Relaxed point defects in TiSn3O8 (Immm)

Each is one defect in a periodic cell, named by the atoms that it adds and removes. Nearby atoms may have rearranged, and its site needn't be the most stable one. Unless it was free, the lattice is the bulk crystal's, which may come from another functional.

One interstitial Sn atom (O64Sn25Ti8, charge +4), loosely relaxed in r2SCAN:
97
Lattice="6.291 6.6691 -6.6816 6.291 6.6691 6.6816 6.291 -6.6691 -6.6816" pbc="T T T"
O 12.581 1.331 -10.082
Sn 10.99 0.051 -10.031
Ti 9.446 3.302 -9.985
O 9.475 -1.368 -9.927
O 10.97 3.325 -8.756
O 14.191 3.324 -8.755
O 7.771 0.034 -7.965
O 11.098 0.059 -7.967
O 9.392 -1.972 -6.786
O 9.473 4.687 -6.771
O 15.688 4.686 -6.772
Sn 7.847 -3.324 -6.686
Sn 9.447 0.042 -6.732
Ti 12.58 0.058 -6.668
O 9.402 2.044 -6.701
Sn 10.979 3.291 -6.709
Sn 14.183 3.29 -6.707
Sn 7.862 3.385 -6.736
Ti 6.29 -6.624 -6.641
O 6.289 -4.656 -6.643
O 6.29 2.031 -6.624
O 12.58 2.022 -6.623
O 12.581 4.615 -6.633
O 6.29 4.693 -6.573
Ti 12.582 6.378 -6.252
O 7.819 -0.032 -5.47
O 11.046 0 -5.415
O 10.984 6.593 -5.376
O 14.179 6.592 -5.375
O 7.822 6.692 -5.416
O 17.338 6.692 -5.416
O 4.567 3.379 -4.666
O 8.014 3.377 -4.666
O 4.62 -3.284 -4.624
O 7.96 -3.285 -4.623
O 10.902 3.33 -4.624
O 14.261 3.33 -4.622
Sn 6.29 3.545 -3.703
O 6.29 1.291 -3.568
Sn 4.648 -0.138 -3.485
Sn 7.932 -0.136 -3.485
O 12.58 5.345 -3.503
Sn 6.29 -3.347 -3.384
O 12.58 1.323 -3.398
Ti 9.5 3.303 -3.363
Ti 15.667 3.303 -3.359
O 12.581 7.945 -3.437
O 3.098 -1.365 -3.267
O 9.48 -1.365 -3.263
O 6.29 -1.317 -3.345
Sn 11.023 0 -3.344
O 3.185 1.313 -3.322
O 9.394 1.315 -3.32
Sn 12.582 3.323 -3.348
O 6.29 5.454 -3.336
Sn 10.986 6.644 -3.291
Sn 14.174 6.644 -3.29
Sn 7.882 6.722 -3.349
O 9.46 8.007 -3.343
O 15.702 8.006 -3.342
Ti 9.424 9.972 -3.3
Sn 12.58 9.989 -3.342
O 9.395 5.299 -3.247
O 10.95 3.313 -2.081
O 14.214 3.313 -2.079
O 10.96 9.973 -2.074
O 14.201 9.973 -2.075
O 4.889 3.149 -2.03
O 7.681 3.148 -2.029
Sn 6.285 1.646 -1.623
O 1.484 0.039 -1.283
O 11.095 0.038 -1.283
O 4.917 0.129 -1.29
O 7.658 0.13 -1.288
O 7.772 6.728 -1.286
O 11.101 6.703 -1.284
Sn 9.455 0.05 -0.057
Sn 3.124 0.05 -0.056
O 9.476 4.697 -0.105
Sn 9.424 6.712 -0.053
Sn 11.009 10.053 -0.054
O 3.192 2.079 -0.02
O 9.386 2.078 -0.022
Sn 11.021 3.346 -0.006
O 6.289 4.728 0.035
O 12.58 4.686 -0.036
Ti 12.58 6.701 -0.03
O 9.469 8.713 -0.018
Sn 4.675 3.51 0.123
Sn 7.903 3.509 0.121
O 6.288 2.061 0.293
O 11.051 6.635 1.211
O 7.825 6.668 1.266
O 4.625 3.387 2.115
O 7.953 3.386 2.113
O 6.289 5.352 3.341
Sn 7.845 6.67 3.338

One interstitial Sn atom (O64Sn25Ti8, charge +2), loosely relaxed in r2SCAN:
97
Lattice="6.291 6.6691 -6.6816 6.291 6.6691 6.6816 6.291 -6.6691 -6.6816" pbc="T T T"
Ti 12.58 0.084 -13.273
O 12.58 1.322 -10.072
Sn 10.97 0.053 -10.001
Ti 9.477 3.296 -9.99
Sn 12.58 3.282 -10.002
Ti 15.684 3.296 -9.99
O 9.438 -1.331 -9.936
O 10.938 3.281 -8.724
O 14.223 3.282 -8.724
O 11.085 0.036 -7.952
O 7.766 0.058 -7.965
Sn 7.913 3.336 -6.771
O 9.489 4.692 -6.811
O 15.673 4.693 -6.813
Sn 7.845 -3.322 -6.675
O 6.289 -1.994 -6.68
O 9.376 -1.975 -6.684
Sn 9.439 0.026 -6.719
Ti 12.58 0.035 -6.653
O 9.45 2.025 -6.726
O 12.581 2.012 -6.653
O 12.58 4.677 -6.746
O 6.29 -4.674 -6.577
O 6.29 2.032 -6.586
Sn 11.004 3.316 -6.647
Sn 14.157 3.318 -6.647
Ti 12.579 6.522 -6.548
O 6.29 4.597 -6.317
O 7.828 -0.065 -5.457
O 11.065 -0.022 -5.411
O 11.067 6.635 -5.439
O 14.093 6.632 -5.44
O 7.829 6.657 -5.396
O 17.331 6.657 -5.396
O 8.232 3.397 -4.73
O 4.629 -3.301 -4.596
O 7.95 -3.3 -4.596
O 10.978 3.354 -4.607
O 14.184 3.356 -4.607
Sn 6.289 3.75 -4.17
O 6.288 1.025 -3.646
Sn 4.663 -0.182 -3.434
Sn 7.914 -0.185 -3.436
O 3.163 1.275 -3.359
O 9.413 1.275 -3.361
O 12.58 1.297 -3.365
O 12.58 5.353 -3.367
O 9.474 8.011 -3.351
O 12.581 7.965 -3.434
O 15.686 8.011 -3.351
O 3.086 -1.392 -3.264
O 6.288 -1.42 -3.283
O 9.493 -1.392 -3.264
Sn 11.02 0 -3.333
Ti 3.126 3.294 -3.298
Ti 9.455 3.296 -3.299
Sn 12.581 3.321 -3.331
O 9.434 5.339 -3.257
O 6.289 5.506 -3.299
Sn 11.012 6.645 -3.327
Sn 14.149 6.643 -3.328
Sn 7.9 6.722 -3.319
Sn 12.58 9.992 -3.34
O 10.978 9.982 -2.074
O 14.182 9.984 -2.074
Sn 6.295 2.129 -2.019
O 10.99 3.284 -2.041
O 14.171 3.286 -2.04
O 4.492 3.209 -1.917
O 8.09 3.215 -1.915
O 4.892 0.241 -1.353
O 7.685 0.246 -1.356
O 1.46 -0.013 -1.253
O 11.118 -0.01 -1.253
O 7.785 6.705 -1.27
O 11.105 6.729 -1.283
Sn 3.145 0.048 -0.062
Sn 9.434 0.049 -0.062
Sn 10.958 10.005 -0.09
O 6.29 2.091 0.006
Sn 11.025 3.346 0.007
O 6.289 4.691 0.009
O 9.496 4.695 -0.001
Sn 9.431 6.697 -0.037
Ti 12.58 6.681 -0.01
O 9.42 8.695 -0.045
O 3.132 2.049 0.112
O 9.446 2.05 0.113
Sn 4.646 3.465 0.14
Sn 7.934 3.469 0.142
O 11.042 6.606 1.226
O 7.805 6.646 1.27
O 10.638 10.066 1.952
O 4.646 3.354 2.121
O 7.933 3.356 2.122
O 6.288 5.348 3.348
Sn 7.848 6.667 3.349

One interstitial Sn atom (O64Sn25Ti8, charge +3, atomic moments summing to 0.9 μB), loosely relaxed in r2SCAN:
97
Lattice="6.291 6.6691 -6.6816 6.291 6.6691 6.6816 6.291 -6.6691 -6.6816" pbc="T T T"
Ti 12.581 0.077 -13.269
O 12.581 1.327 -10.071
Sn 10.982 0.046 -9.998
Ti 9.47 3.302 -9.991
Sn 12.58 3.317 -10.03
Ti 15.691 3.302 -9.991
O 9.464 -1.351 -9.917
O 10.96 3.314 -8.734
O 14.201 3.314 -8.734
O 7.767 0.05 -7.966
O 11.101 0.042 -7.948
O 9.381 -1.972 -6.75
Sn 7.899 3.352 -6.781
O 9.482 4.692 -6.801
O 15.679 4.692 -6.802
Sn 7.842 -3.322 -6.688
Sn 9.444 0.037 -6.728
O 9.433 2.032 -6.748
Sn 10.991 3.306 -6.653
Sn 14.169 3.306 -6.653
O 12.58 4.651 -6.689
O 6.289 -4.672 -6.594
Ti 12.581 0.05 -6.64
O 6.29 2.037 -6.613
O 12.58 2.018 -6.632
Ti 12.581 6.451 -6.39
O 6.29 4.61 -6.328
O 7.824 -0.033 -5.467
O 11.044 -0.003 -5.405
O 11.018 6.603 -5.41
O 14.143 6.602 -5.41
O 7.831 6.677 -5.393
O 17.33 6.677 -5.392
O 8.164 3.344 -4.717
O 4.627 -3.293 -4.614
O 7.952 -3.294 -4.614
O 10.944 3.335 -4.605
O 14.216 3.336 -4.605
Sn 6.29 3.672 -4.117
O 6.289 1.246 -3.636
Sn 4.655 -0.136 -3.473
Sn 7.924 -0.135 -3.472
O 12.58 1.296 -3.364
O 12.58 5.35 -3.42
O 12.581 7.949 -3.448
O 3.104 -1.375 -3.266
O 9.475 -1.375 -3.266
O 6.289 -1.338 -3.336
Sn 11.023 -0.007 -3.327
O 3.171 1.286 -3.298
O 9.408 1.286 -3.298
Ti 3.125 3.295 -3.299
Ti 9.454 3.295 -3.297
Sn 12.58 3.315 -3.345
O 6.29 5.45 -3.3
Sn 10.996 6.634 -3.309
Sn 14.165 6.633 -3.309
Sn 7.888 6.716 -3.316
O 9.466 8.008 -3.34
O 15.695 8.008 -3.34
O 9.406 5.318 -3.235
O 10.983 3.296 -2.051
O 14.177 3.297 -2.052
O 10.983 9.992 -2.093
O 14.178 9.992 -2.093
O 4.771 3.193 -2.006
O 7.808 3.193 -2.005
Sn 6.289 1.829 -1.768
O 1.46 -0.024 -1.253
O 11.12 -0.023 -1.253
O 4.931 0.208 -1.326
O 7.648 0.208 -1.326
O 7.769 6.712 -1.267
O 11.103 6.719 -1.285
Sn 3.132 0.05 -0.058
Sn 9.448 0.05 -0.059
O 9.488 4.698 -0.069
O 9.437 8.702 -0.066
Sn 10.971 10.021 -0.101
O 3.163 2.066 0.021
O 9.415 2.066 0.022
Sn 11.027 3.348 -0.006
O 12.58 4.686 -0.004
Sn 9.426 6.706 -0.046
Ti 12.58 6.688 -0.032
Sn 4.662 3.497 0.111
Sn 7.916 3.497 0.111
O 6.289 4.718 0.053
O 6.29 2.073 0.198
O 11.046 6.635 1.215
O 7.826 6.666 1.277
O 10.705 10.014 1.964
O 4.619 3.37 2.101
O 7.96 3.371 2.102
Sn 6.29 3.313 3.301
O 6.289 5.341 3.328
Sn 7.847 6.663 3.354

O in place of one Ti atom (O65Sn24Ti7, charge -2), loosely relaxed in r2SCAN:
96
Lattice="6.291 6.6691 -6.6816 6.291 6.6691 6.6816 6.291 -6.6691 -6.6816" pbc="T T T"
Sn 10.981 0.011 -10.012
Sn 12.582 3.329 -10.024
O 9.393 -1.347 -9.943
O 12.58 1.316 -9.934
O 9.388 1.37 -9.9
O 10.944 3.365 -8.745
O 14.218 3.356 -8.74
O 7.77 0.033 -7.93
O 11.058 -0.012 -7.948
Sn 7.847 -3.388 -6.685
O 9.406 -2.015 -6.683
Sn 9.412 0.005 -6.682
O 9.416 2.028 -6.693
O 12.563 1.983 -6.707
O 6.294 2.098 -6.664
Sn 11.001 3.324 -6.681
Sn 14.11 3.33 -6.678
Sn 7.866 3.397 -6.703
O 9.463 4.636 -6.679
O 15.672 4.611 -6.652
O 12.558 4.664 -6.673
O 6.293 -1.925 -6.647
Ti 6.295 -0.026 -6.637
Sn 9.385 6.69 -6.643
Sn 15.703 6.649 -6.546
O 11.07 -0.003 -5.447
O 7.799 0.052 -5.371
O 11.098 6.67 -5.382
O 14.022 6.679 -5.351
O 7.946 6.602 -5.323
O 17.155 6.733 -5.267
O 4.65 -3.373 -4.604
O 7.93 -3.337 -4.603
O 10.944 3.316 -4.615
O 14.184 3.33 -4.618
O 4.66 3.393 -4.639
O 7.925 3.379 -4.639
O 9.433 -1.342 -3.381
Sn 11.019 -0.035 -3.421
Sn 6.286 3.353 -3.368
Sn 7.862 6.666 -3.386
Ti 3.152 -3.327 -3.348
O 6.302 -1.304 -3.346
Sn 4.72 0.013 -3.322
Sn 7.887 0.009 -3.291
O 6.308 1.324 -3.322
O 9.475 1.323 -3.287
O 12.563 1.29 -3.329
Sn 12.575 3.317 -3.318
Ti 15.721 3.338 -3.336
Ti 9.446 3.368 -3.317
O 6.275 5.362 -3.273
O 12.569 5.351 -3.29
Sn 10.999 6.673 -3.318
Sn 14.143 6.673 -3.302
O 9.452 8.022 -3.28
O 12.57 7.99 -3.301
Ti 9.427 9.982 -3.347
Sn 12.579 10.008 -3.335
O 9.463 5.315 -3.245
O 4.648 3.324 -2.076
O 7.924 3.327 -2.082
O 14.239 3.326 -2.083
O 10.929 3.358 -2.073
O 10.92 10.001 -2.073
O 14.214 10.075 -2.072
O 1.869 0.059 -1.457
O 10.986 -0.34 -1.298
O 4.823 0.006 -1.265
O 7.811 6.65 -1.285
O 11.078 6.711 -1.251
O 7.82 -0.022 -1.228
O 12.445 11.377 -0.179
O 9.426 2.007 -0.076
O 12.578 2.084 -0.076
Ti 6.31 6.659 -0.073
Ti 6.252 0.004 0.004
O 6.284 2.009 -0.008
O 3.188 2.057 0.045
Sn 7.868 3.314 -0.011
Sn 11.032 3.289 0.012
Sn 4.717 3.36 -0.005
O 9.454 4.624 0.011
O 6.304 4.668 -0.019
Sn 9.444 6.643 0.014
O 9.385 8.666 -0.003
Sn 10.94 9.967 -0.01
O 7.782 6.669 1.253
O 11.088 6.719 1.283
O 7.927 3.3 2.056
O 4.661 3.355 2.066
O 9.487 5.315 3.194
O 9.487 8.05 3.189
O 6.309 5.353 3.282
Sn 7.902 6.676 3.315
O 5.974 6.151 6.021

O in place of one Ti atom (O65Sn24Ti7, charge -4), loosely relaxed in r2SCAN:
96
Lattice="6.291 6.6691 -6.6816 6.291 6.6691 6.6816 6.291 -6.6691 -6.6816" pbc="T T T"
Sn 11.006 -0.01 -10.012
Ti 9.443 3.327 -10.029
Sn 12.596 3.319 -10.021
O 9.407 -1.37 -9.898
O 9.41 1.344 -9.928
O 12.587 1.309 -9.934
O 10.963 3.346 -8.732
O 14.222 3.337 -8.728
O 7.807 0.001 -7.941
O 11.078 0.007 -7.944
Sn 7.839 -3.383 -6.661
O 6.288 -1.954 -6.676
O 9.422 -2.029 -6.678
Ti 6.291 -0.004 -6.655
Sn 9.427 -0.005 -6.677
O 9.444 2.017 -6.677
O 12.598 2.002 -6.676
Sn 7.863 3.34 -6.666
Sn 11.027 3.337 -6.675
Sn 14.176 3.34 -6.67
O 9.475 4.615 -6.654
O 12.596 4.666 -6.676
O 15.704 4.666 -6.717
Sn 9.333 6.659 -6.67
O 6.303 -4.596 -6.623
O 6.355 4.565 -6.503
Sn 15.707 6.7 -6.535
O 7.805 -0.012 -5.386
O 11.076 -0.007 -5.441
O 11.081 6.666 -5.397
O 17.18 6.6 -5.264
O 7.985 6.702 -5.271
O 14.024 6.653 -5.348
O 4.662 -3.348 -4.581
O 7.964 -3.339 -4.578
O 7.963 3.307 -4.577
O 10.972 3.345 -4.61
O 14.219 3.35 -4.611
O 4.636 3.352 -4.59
O 9.448 1.331 -3.505
O 9.417 -1.355 -3.371
Sn 11.03 -0.052 -3.385
O 12.584 1.292 -3.424
Sn 6.302 3.348 -3.361
O 6.311 -1.313 -3.333
Sn 4.723 -0.008 -3.328
Sn 7.892 0.013 -3.307
O 6.299 1.314 -3.345
Ti 3.154 3.319 -3.327
Ti 9.451 3.313 -3.334
Sn 12.587 3.3 -3.307
O 9.467 5.298 -3.25
O 12.581 5.335 -3.298
Sn 7.884 6.667 -3.345
Sn 11.005 6.651 -3.341
Sn 14.158 6.653 -3.303
O 12.583 7.974 -3.315
Ti 9.454 9.986 -3.319
Sn 12.601 10.003 -3.333
O 6.306 5.348 -3.231
O 9.48 8.022 -3.22
O 4.672 3.31 -2.056
O 10.933 3.319 -2.062
O 14.229 3.297 -2.066
O 10.974 10.013 -2.072
O 14.233 10.025 -2.063
O 7.936 3.29 -2.049
O 11.483 -0.626 -1.518
O 1.727 -0.03 -1.419
O 4.8 -0.001 -1.267
O 10.644 0.616 -1.3
O 7.817 6.677 -1.268
O 11.088 6.665 -1.279
O 7.76 0.024 -1.243
Ti 6.251 0.013 -0.006
O 3.177 2.04 -0.001
O 6.29 2.02 0.026
Sn 4.716 3.337 0.006
Sn 11.03 3.259 0.013
Sn 7.857 3.381 0.012
O 6.286 4.688 -0.009
O 9.465 4.663 0.004
Ti 6.312 6.686 -0.007
Sn 9.473 6.692 -0.006
O 12.58 8.607 -0.007
O 9.486 8.725 -0.001
Sn 11.058 10.105 0.005
O 9.359 2.086 0.139
O 7.83 6.713 1.243
O 11.088 6.674 1.291
O 4.651 3.316 2.07
O 7.944 3.299 2.078
O 6.37 5.309 3.031
O 9.487 5.3 3.235
O 9.477 8.017 3.249
Sn 7.887 6.65 3.337

O in place of one Ti atom (O65Sn24Ti7, charge -1, atomic moments summing to 0.9 μB), loosely relaxed in r2SCAN:
96
Lattice="6.291 6.6691 -6.6816 6.291 6.6691 6.6816 6.291 -6.6691 -6.6816" pbc="T T T"
Ti 9.426 -3.312 -10.007
Sn 10.988 0.011 -10.025
O 12.578 1.318 -9.961
O 9.394 -1.341 -9.95
O 9.396 1.363 -9.933
O 10.943 3.357 -8.749
O 14.216 3.352 -8.745
O 11.058 -0.016 -7.963
O 7.771 0.043 -7.927
Sn 7.841 -3.384 -6.684
O 9.405 -2.026 -6.69
Sn 9.416 -0.007 -6.688
O 9.443 2.014 -6.693
O 12.569 1.978 -6.709
O 6.293 2.118 -6.662
Sn 11.015 3.324 -6.685
Sn 14.112 3.33 -6.684
Sn 7.898 3.352 -6.693
O 9.461 4.632 -6.697
O 15.681 4.621 -6.682
O 12.563 4.669 -6.681
Ti 12.53 6.673 -6.673
O 6.291 -1.924 -6.646
Ti 6.293 -0.035 -6.633
Sn 9.38 6.678 -6.637
Sn 15.676 6.653 -6.549
O 11.074 -0.014 -5.459
O 7.806 0.051 -5.371
O 11.092 6.668 -5.382
O 14.013 6.673 -5.351
O 7.93 6.602 -5.337
O 17.163 6.698 -5.294
O 4.641 -3.351 -4.605
O 7.942 -3.321 -4.604
O 10.941 3.321 -4.621
O 14.195 3.331 -4.624
O 4.653 3.381 -4.644
O 7.931 3.369 -4.638
Sn 11.03 -0.021 -3.444
Sn 6.286 3.35 -3.371
Sn 7.86 6.666 -3.394
Ti 3.153 -3.329 -3.347
Sn 6.291 -3.339 -3.347
O 6.303 -1.303 -3.339
O 9.457 -1.328 -3.332
Sn 4.724 0.012 -3.323
Sn 7.891 0.009 -3.291
O 6.307 1.322 -3.313
O 9.486 1.32 -3.271
O 12.571 1.297 -3.342
Sn 12.577 3.327 -3.334
Ti 9.45 3.375 -3.31
O 9.463 5.321 -3.252
O 6.274 5.359 -3.299
O 12.571 5.355 -3.291
Sn 11.003 6.675 -3.317
Sn 14.139 6.678 -3.3
O 9.451 8.021 -3.286
O 12.569 7.992 -3.308
Ti 9.428 9.978 -3.343
O 4.647 3.331 -2.082
O 7.924 3.328 -2.084
O 14.23 3.334 -2.085
O 10.936 3.358 -2.075
O 10.932 10.004 -2.068
O 14.211 10.06 -2.063
O 1.729 0.017 -1.43
O 4.777 0 -1.259
O 7.808 6.647 -1.3
O 11.107 -0.297 -1.247
O 7.813 -0.017 -1.229
O 11.085 6.716 -1.25
O 12.475 11.412 -0.191
O 9.425 2.003 -0.07
O 12.576 2.082 -0.053
Ti 6.305 6.655 -0.096
O 3.173 2.04 0.004
O 6.28 2.002 -0.011
Sn 4.714 3.35 -0.009
Sn 7.864 3.315 -0.014
Sn 11.031 3.291 0.008
O 9.454 4.622 0.003
O 6.298 4.663 -0.025
Sn 9.443 6.642 -0.003
O 9.383 8.665 -0.008
Sn 10.934 9.962 -0.012
O 7.785 6.661 1.236
O 11.078 6.725 1.285
O 7.927 3.314 2.056
O 4.654 3.352 2.063
O 9.471 5.328 3.242
Sn 6.288 3.337 3.342
O 6.307 5.357 3.303
Sn 7.894 6.675 3.274
O 9.465 8.031 3.266
O 6.003 6.191 6.203

O in place of one Ti atom (O65Sn24Ti7, charge -3, atomic moments summing to 0.9 μB), loosely relaxed in r2SCAN:
96
Lattice="6.291 6.6691 -6.6816 6.291 6.6691 6.6816 6.291 -6.6691 -6.6816" pbc="T T T"
Sn 11 -0.006 -10.038
Ti 9.445 3.326 -10.018
Sn 12.597 3.32 -10.022
O 9.402 -1.365 -9.926
O 9.403 1.346 -9.933
O 12.589 1.311 -9.936
O 10.959 3.347 -8.736
O 14.23 3.352 -8.73
O 11.077 -0.001 -7.971
O 7.796 0.002 -7.935
O 6.28 -4.585 -6.668
Sn 7.833 -3.392 -6.661
O 9.417 -2.029 -6.678
Sn 9.422 -0.004 -6.699
O 6.298 1.945 -6.672
O 9.437 2.02 -6.692
O 12.599 2.001 -6.701
Sn 11.023 3.334 -6.675
Sn 14.169 3.348 -6.669
Sn 7.86 3.353 -6.67
O 9.474 4.619 -6.654
O 12.588 4.67 -6.678
O 15.706 4.669 -6.689
O 6.307 -1.937 -6.648
Ti 6.302 0.008 -6.63
O 6.345 4.576 -6.529
Sn 15.655 6.703 -6.472
O 11.079 0.018 -5.491
O 7.826 0.003 -5.367
O 11.072 6.674 -5.398
O 17.189 6.637 -5.29
O 7.97 6.721 -5.289
O 13.98 6.669 -5.325
O 4.661 -3.346 -4.582
O 7.972 -3.327 -4.576
O 4.64 3.341 -4.588
O 7.971 3.294 -4.58
O 10.972 3.32 -4.608
O 14.207 3.33 -4.61
Sn 11.045 -0.031 -3.484
O 9.472 1.323 -3.407
O 12.579 1.281 -3.377
Sn 6.304 3.346 -3.361
Sn 7.881 6.666 -3.37
O 6.321 -1.312 -3.32
O 9.472 -1.332 -3.336
Sn 4.731 -0.006 -3.323
Sn 7.903 0.005 -3.284
O 6.311 1.311 -3.321
Ti 3.152 3.324 -3.323
Ti 9.452 3.336 -3.327
Sn 12.585 3.304 -3.3
O 9.468 5.303 -3.259
O 12.575 5.335 -3.293
O 6.303 5.352 -3.256
Sn 11.007 6.654 -3.335
Sn 14.151 6.654 -3.289
O 12.576 7.977 -3.299
Ti 9.456 9.966 -3.315
O 9.48 8.025 -3.218
O 4.67 3.323 -2.061
O 7.937 3.312 -2.055
O 10.933 3.323 -2.057
O 14.231 3.307 -2.067
O 10.977 10.03 -2.065
O 14.229 10.035 -2.072
O 11.419 -0.759 -1.434
O 1.664 -0.061 -1.425
O 4.782 -0.004 -1.264
O 10.775 0.451 -1.276
O 7.829 6.673 -1.287
O 11.091 6.662 -1.266
O 7.799 0.021 -1.215
Ti 6.329 6.684 -0.068
Sn 3.012 -0.008 -0.015
Ti 6.216 0.012 0.005
O 3.172 2.039 -0.017
O 6.287 2.019 0.009
Sn 4.714 3.34 0
Sn 11.043 3.313 0.026
Sn 7.861 3.365 0.005
O 6.291 4.689 -0.013
O 9.46 4.665 0.011
Sn 9.478 6.694 0
O 9.479 8.727 -0.006
Sn 11.061 10.086 0.021
O 9.394 2.071 0.056
O 7.823 6.716 1.24
O 11.09 6.682 1.299
O 4.652 3.316 2.068
O 7.94 3.301 2.065
O 6.339 5.33 3.062
O 9.493 5.303 3.231
Sn 6.309 3.334 3.341
Sn 7.907 6.65 3.323
O 9.481 8.018 3.263

O in place of one Ti atom (O65Sn24Ti7, charge +1, atomic moments summing to 0.8 μB), loosely relaxed in r2SCAN:
96
Lattice="6.291 6.6691 -6.6816 6.291 6.6691 6.6816 6.291 -6.6691 -6.6816" pbc="T T T"
Ti 9.426 -3.309 -10.008
O 9.422 -1.333 -9.995
Sn 11.003 0.006 -9.992
O 9.427 1.346 -10
O 12.583 1.319 -9.989
O 14.218 3.349 -8.742
O 10.933 3.357 -8.743
O 11.065 -0.02 -7.957
O 7.783 0.034 -7.94
Sn 7.858 -3.332 -6.676
O 9.429 -2.019 -6.684
O 6.286 -1.945 -6.656
Ti 6.292 -0.034 -6.652
Sn 9.421 0 -6.684
O 9.453 2.018 -6.691
O 12.563 1.98 -6.702
O 6.292 2.108 -6.673
Sn 7.903 3.326 -6.695
Sn 11.013 3.336 -6.677
Sn 14.111 3.327 -6.677
O 15.69 4.622 -6.658
O 9.434 4.659 -6.658
O 12.564 4.674 -6.675
Ti 12.55 6.674 -6.675
Sn 15.654 6.645 -6.614
Sn 9.448 6.693 -6.638
O 7.801 0.041 -5.389
O 11.075 -0.009 -5.449
O 7.883 6.641 -5.356
O 11.096 6.676 -5.386
O 14.039 6.671 -5.372
O 17.196 6.796 -5.328
O 4.648 -3.339 -4.607
O 7.933 -3.32 -4.607
O 10.939 3.322 -4.612
O 14.2 3.32 -4.614
O 4.648 3.359 -4.639
O 7.93 3.362 -4.641
Sn 11.022 -0.02 -3.438
Sn 6.286 3.343 -3.367
O 6.289 5.37 -3.37
Sn 6.29 -3.325 -3.334
O 6.292 -1.297 -3.344
O 9.454 -1.324 -3.321
Sn 4.718 0.018 -3.328
Sn 7.881 0.007 -3.318
O 6.302 1.321 -3.319
O 9.479 1.32 -3.266
O 12.568 1.296 -3.307
Sn 12.577 3.335 -3.332
Ti 9.446 3.356 -3.32
O 9.442 5.338 -3.319
O 12.574 5.362 -3.309
Sn 7.866 6.687 -3.321
Sn 11.008 6.68 -3.32
Sn 14.151 6.674 -3.32
O 9.442 8.017 -3.311
O 12.58 7.988 -3.323
Ti 9.43 9.991 -3.343
Sn 12.579 10.003 -3.34
O 4.649 3.345 -2.079
O 7.929 3.343 -2.086
O 10.941 3.357 -2.06
O 14.227 3.352 -2.069
O 10.928 9.99 -2.068
O 14.219 10.034 -2.062
O 1.712 -0.05 -1.407
O 4.777 -0.002 -1.262
O 7.796 -0.02 -1.257
O 7.801 6.637 -1.278
O 11.086 6.704 -1.258
O 11.104 -0.301 -1.219
O 12.22 12.829 -0.386
O 12.445 11.417 -0.189
O 9.437 1.997 -0.062
O 12.619 2.04 -0.068
Ti 6.293 6.655 -0.058
O 3.156 2.038 0.007
O 6.288 1.995 -0.013
Sn 4.727 3.342 -0.004
Sn 7.865 3.316 -0.012
Sn 11.035 3.291 0.016
O 9.458 4.616 0.007
O 6.301 4.664 -0.016
Sn 9.45 6.635 -0.005
O 9.37 8.652 -0.007
Sn 10.922 9.931 -0.011
O 7.788 6.657 1.228
O 11.079 6.715 1.282
O 4.651 3.349 2.065
O 7.934 3.326 2.06
Sn 7.876 6.685 3.238
Ti 9.44 3.349 3.33
O 9.445 5.343 3.294
O 6.305 5.361 3.325
O 9.44 8.018 3.319

O in place of one Sn atom (O65Sn23Ti8, charge -2), loosely relaxed in r2SCAN:
96
Lattice="6.291 6.6691 -6.6816 6.291 6.6691 6.6816 6.291 -6.6691 -6.6816" pbc="T T T"
O 12.445 1.401 -10.051
Sn 10.935 -0.016 -10.037
Ti 9.438 3.323 -9.856
O 14.371 3.324 -8.691
O 10.656 3.357 -8.619
O 7.777 -0.013 -7.961
O 11.075 0.028 -7.977
O 9.466 -1.999 -6.792
Sn 7.887 -3.329 -6.69
Sn 9.425 0.006 -6.702
Ti 12.566 0.014 -6.686
O 12.561 1.997 -6.66
Sn 7.844 3.332 -6.652
Sn 14.147 3.325 -6.724
Sn 9.434 6.675 -6.668
Sn 15.714 6.658 -6.67
Ti 6.285 -0.016 -6.638
O 6.289 1.984 -6.645
O 9.411 2.018 -6.595
Sn 11.003 3.347 -6.647
O 15.737 4.648 -6.604
O 6.285 4.68 -6.641
O 9.403 4.659 -6.566
O 12.577 4.668 -6.625
O 7.796 -0.015 -5.427
O 11.072 0.005 -5.422
O 7.775 6.726 -5.411
O 11.074 6.682 -5.399
O 14.074 6.682 -5.397
O 17.363 6.686 -5.411
O 8.211 -3.307 -4.739
O 4.703 -3.677 -4.577
O 10.938 3.315 -4.595
O 14.225 3.298 -4.628
O 4.661 3.354 -4.609
O 7.906 3.356 -4.587
O 5.973 -3.85 -3.974
O 6.281 -1.312 -3.365
Sn 12.59 3.324 -3.352
O 9.405 5.33 -3.351
O 12.559 5.338 -3.353
O 15.689 5.31 -3.361
Sn 7.861 6.729 -3.365
Ti 9.287 -3.316 -3.333
O 9.462 -1.299 -3.324
Sn 4.758 -0.068 -3.335
Sn 7.826 -0.084 -3.336
Sn 10.992 0.009 -3.348
O 3.173 1.302 -3.335
O 6.297 1.346 -3.318
O 9.398 1.34 -3.336
O 12.589 1.303 -3.341
Ti 9.409 3.318 -3.334
Sn 6.29 3.355 -3.302
O 6.282 5.419 -3.337
Sn 10.983 6.662 -3.338
Sn 14.118 6.661 -3.338
O 9.44 7.982 -3.343
O 12.556 7.959 -3.315
O 15.675 7.972 -3.314
O 10.939 3.328 -2.076
O 14.218 3.327 -2.08
O 4.65 3.369 -2.066
O 7.947 3.376 -2.026
O 10.98 10.009 -2.046
O 14.162 10.01 -2.025
O 1.514 -0.048 -1.284
O 4.773 -0.043 -1.254
O 11.069 0.012 -1.27
O 11.064 6.634 -1.279
O 7.787 6.701 -1.302
O 7.798 -0.013 -1.249
O 3.172 2.011 -0.111
O 12.611 1.979 -0.074
Ti 6.283 -0.011 -0.016
O 6.292 1.99 -0.046
O 9.439 2.017 0.003
Sn 4.729 3.341 0.021
Sn 11.042 3.29 -0.041
O 12.571 4.644 0.006
O 6.303 4.692 -0.032
Sn 9.436 6.659 -0.015
Sn 11.008 9.992 -0.021
Sn 7.856 3.331 0.056
O 9.477 4.618 0.093
O 9.447 8.673 0.07
O 7.792 6.665 1.251
O 11.074 6.676 1.256
O 4.694 3.338 2.041
O 7.885 3.308 2.085
Sn 6.251 3.332 3.333
O 9.437 5.302 3.26
O 6.289 5.378 3.338
Sn 7.882 6.646 3.321
Ti 9.447 9.966 3.316
Ti 6.285 6.658 6.652
